Relaxed surfaces of HgOZr3 (Pm-3m)

Miller indices refer to the conventional cell with roughly a = 4.5 Å. A slab's termination, or an adsorbate's site, needn't be the most stable one. Unless it was free, the lattice is the bulk crystal's, which may come from another functional.

A (100) slab (4 Hg, 4 O and 12 Zr atoms, net moment 0.5 μB), relaxed in r2SCAN+rVV10 with the first 10 atoms held:
20
Lattice="4.5137 0 0 0 4.5137 0 0 0 30.2022" pbc="T T F"
Hg 0 0 11.844
Zr 2.257 2.257 11.843
Zr 2.257 0 14.015
Zr 0 2.257 14.015
O 2.257 2.257 14.015
Hg 0 0 16.187
Zr 2.257 2.257 16.187
Zr 2.257 0 18.359
Zr 0 2.257 18.359
O 2.257 2.257 18.359
Zr 2.257 2.257 7.481
Hg 0 0 7.645
Zr 2.257 0 9.656
Zr 0 2.257 9.656
O 2.257 2.257 9.658
Hg 0 0 20.468
Zr 2.257 2.257 20.55
Zr 2.257 0 22.547
Zr 0 2.257 22.547
O 2.257 2.257 22.883

A (111) slab (10 Hg, 10 O and 30 Zr atoms), relaxed in r2SCAN+rVV10:
50
Lattice="6.3833 0 0 0 10.78 0 0 0 27.8598" pbc="T T F"
O 0 10.453 7.759
Zr 0 1.532 8.703
Zr 1.626 4.169 8.723
Zr 4.757 4.169 8.723
Zr 3.192 6.814 8.703
Zr 1.626 9.527 8.655
Zr 4.757 9.527 8.655
Hg 0 6.839 8.844
Hg 3.192 1.482 8.857
O 0 3.268 10.045
O 3.192 8.662 9.983
Hg 3.192 5.047 11.327
Hg 0 10.434 11.302
Zr 1.576 2.353 11.383
Zr 4.807 2.353 11.383
Zr 0 5.015 11.369
Zr 1.638 7.771 11.351
Zr 4.746 7.771 11.351
Zr 3.192 10.424 11.356
O 0 6.849 12.589
O 3.192 1.43 12.654
Zr 1.584 0.496 13.927
Zr 4.799 0.496 13.927
Hg 0 3.22 13.929
Zr 3.192 3.221 13.928
Zr 1.584 5.946 13.933
Zr 4.799 5.946 13.933
Zr 0 8.611 13.928
Hg 3.192 8.61 13.929
O 3.192 5.011 15.205
O 0 10.371 15.27
Zr 0 1.423 16.491
Hg 3.192 1.391 16.531
Zr 1.577 4.084 16.475
Zr 4.807 4.084 16.475
Zr 3.192 6.795 16.505
Zr 1.637 9.446 16.506
Zr 4.746 9.446 16.506
Hg 0 6.784 16.556
O 0 3.173 17.813
O 3.192 8.559 17.876
Hg 3.192 4.959 19.002
Hg 0 10.382 19.014
Zr 1.626 2.273 19.136
Zr 4.757 2.273 19.136
Zr 0 4.91 19.153
Zr 1.626 7.695 19.204
Zr 4.757 7.695 19.204
Zr 3.192 10.409 19.154
O 0 6.768 20.099

A (110) slab (8 Hg, 8 O and 24 Zr atoms), relaxed in r2SCAN+rVV10:
40
Lattice="6.3833 0 0 0 8.6869 0 0 0 27.7667" pbc="T T F"
Zr 1.791 2.171 7.923
Zr 1.791 6.515 7.923
O 6.331 2.171 9.005
O 6.331 6.515 9.005
Zr 6.25 0 9.077
Zr 6.25 4.343 9.077
Hg 3.139 0 9.242
Hg 3.139 4.343 9.242
Zr 4.755 2.171 10.567
Zr 4.755 6.515 10.567
Zr 1.526 2.171 10.771
Zr 1.526 6.515 10.771
Hg 6.368 0 12.254
O 3.27 2.171 12.262
Hg 6.368 4.343 12.254
O 3.27 6.515 12.262
Zr 3.237 -0.001 12.361
Zr 3.237 4.343 12.361
Zr 1.64 2.171 13.855
Zr 4.831 2.171 13.912
Zr 1.64 6.515 13.855
Zr 4.831 6.515 13.912
Zr 0.046 -0.001 15.406
Zr 0.046 4.343 15.406
Hg 3.177 0 15.512
O 0.078 2.171 15.504
Hg 3.177 4.343 15.512
O 0.078 6.515 15.504
Zr 4.718 2.171 16.995
Zr 4.718 6.515 16.995
Zr 1.564 2.171 17.2
Zr 1.564 6.515 17.2
Hg 6.331 0 18.525
Hg 6.331 4.343 18.525
Zr 3.059 0 18.689
Zr 3.059 4.343 18.689
O 3.139 2.171 18.761
O 3.139 6.515 18.761
Zr 4.983 2.171 19.844
Zr 4.983 6.515 19.844

A (211) slab (12 Hg, 12 O and 36 Zr atoms), relaxed in r2SCAN+rVV10 with the first 20 atoms held:
60
Lattice="10.093 0 0 2.0186 9.5792 0 0 0 25.0681" pbc="T T F"
O 5.046 0.158 11.161
Zr 10.093 0.157 11.161
Hg 8.074 2.552 11.161
Zr 6.056 4.947 11.161
O 11.102 4.947 11.161
Hg 4.037 7.342 11.161
Zr 3.028 0.583 12.076
Zr 1.009 2.978 12.076
Zr 9.084 5.372 12.076
Zr 7.065 7.767 12.076
O 1.009 1.008 12.992
Zr 6.056 1.008 12.992
Hg 4.037 3.403 12.992
Zr 2.019 5.798 12.992
O 7.065 5.798 12.992
Hg 10.093 8.193 12.992
Zr 9.084 1.433 13.907
Zr 7.065 3.828 13.907
Zr 5.046 6.223 13.907
Zr 3.028 8.618 13.907
Zr 3.991 3.287 7.703
O 9.042 3.349 7.699
O 5.005 8.139 7.699
Zr 10.047 8.076 7.703
Hg 6.253 1.054 7.752
Hg 2.216 5.844 7.752
Zr 9.219 1.35 8.264
Zr 7.131 3.79 8.313
Zr 5.181 6.14 8.263
Zr 3.094 8.58 8.313
Zr 10.2 4.166 9.216
Zr 6.162 8.956 9.216
O 5.131 4.205 9.304
O 11.187 8.995 9.304
Hg 1.996 1.706 9.384
Hg 8.051 6.495 9.384
Zr 5.032 2.173 10.259
Zr 3.072 4.517 10.267
Zr 11.088 6.962 10.259
Zr 9.128 9.306 10.266
Hg 10.073 4.228 14.669
Hg 6.036 9.017 14.669
Zr 2.051 1.9 14.755
Zr 8.106 6.69 14.755
O 7.027 1.817 14.899
O 2.99 6.607 14.899
Zr 4.901 2.158 15.814
Zr 2.937 4.539 15.83
Zr 10.957 6.947 15.814
Zr 8.992 9.328 15.83
Hg 9.926 0.136 16.505
Hg 5.889 4.926 16.505
O 2.952 2.583 16.81
O 9.008 7.372 16.81
Zr 7.739 2.376 16.887
Zr 3.701 7.165 16.887
Zr 2.702 0.383 17.154
Zr 0.674 2.874 17.185
Zr 8.758 5.173 17.154
Zr 6.729 7.664 17.185

A (221) slab (16 Hg, 16 O and 48 Zr atoms, net moment 0.9 μB), relaxed in r2SCAN+rVV10:
80
Lattice="6.3833 0 0 0 18.5093 0 0 0 26.9835" pbc="T T F"
O 0.087 15.234 7.835
Zr 4.528 1.17 7.874
Zr 1.308 10.371 8.027
Zr 0.167 17.272 8.069
Hg 0.144 7.726 8.307
Zr 3.415 7.751 8.376
Hg 3.276 17.062 8.375
Zr 4.993 5.054 8.692
O 0.02 0.755 8.851
O 3.183 9.948 8.873
Zr 1.746 14.482 8.872
Zr 1.816 5.296 9.01
Zr 4.9 14.581 9.011
Zr 0.128 2.737 9.697
Hg 3.208 2.815 9.846
Zr 3.302 11.98 9.751
Hg 6.381 12.144 9.875
Zr 4.896 9.505 10.234
Zr 1.649 0.205 10.307
O 6.34 4.839 10.399
Zr 4.858 0.176 10.528
O 3.202 14.081 10.455
Zr 1.706 9.435 10.625
Zr 6.281 6.897 11.175
Hg -0.001 16.185 11.213
Hg 3.177 6.902 11.255
Zr 3.145 16.141 11.303
O 6.262 8.991 11.929
O 3.116 18.267 11.938
Zr 1.509 4.411 11.98
Zr 4.732 4.364 11.952
Zr 1.562 13.651 11.999
Zr 4.709 13.67 12.046
Hg 6.332 1.829 12.675
Zr 3.138 1.803 12.763
Hg 3.107 11.107 12.765
Zr 6.279 11.052 12.761
Zr 4.604 8.553 13.432
O 3.13 3.923 13.467
Zr 1.413 8.521 13.541
O 6.32 13.149 13.51
Zr 1.5 17.8 13.474
Zr 4.692 17.78 13.504
Zr 3.09 6.022 14.209
Hg 6.301 5.966 14.214
Zr 6.328 15.268 14.216
Hg 3.139 15.241 14.302
Zr 1.518 3.405 14.93
Zr 4.755 3.421 14.978
O 3.07 8.081 15.044
Zr 1.536 12.706 15.028
Zr 4.696 12.658 14.994
O 6.308 17.314 15.04
Zr 6.338 0.932 15.673
Hg 6.361 10.165 15.711
Hg 3.192 0.888 15.764
Zr 3.078 10.171 15.808
Zr 4.896 7.636 16.35
Zr 1.668 16.897 16.449
O 0.012 2.991 16.522
O 3.147 12.233 16.578
Zr 1.702 7.561 16.738
Zr 4.841 16.869 16.671
Hg 3.189 4.926 17.099
Hg 0.015 14.257 17.132
Zr 0.107 5.09 17.23
Zr 3.322 14.336 17.279
Zr 1.709 2.491 17.967
Zr 5.016 11.772 17.957
Zr 4.938 2.588 18.104
O 6.368 7.127 18.107
O 3.213 16.317 18.126
Zr 1.81 12.025 18.291
Hg 0.085 0.01 18.602
Zr 0.243 9.323 18.592
Hg 3.347 9.346 18.674
Zr 4.492 6.701 18.946
Zr 3.36 18.309 18.909
O 3.279 1.839 19.143
Zr 1.337 15.901 19.102
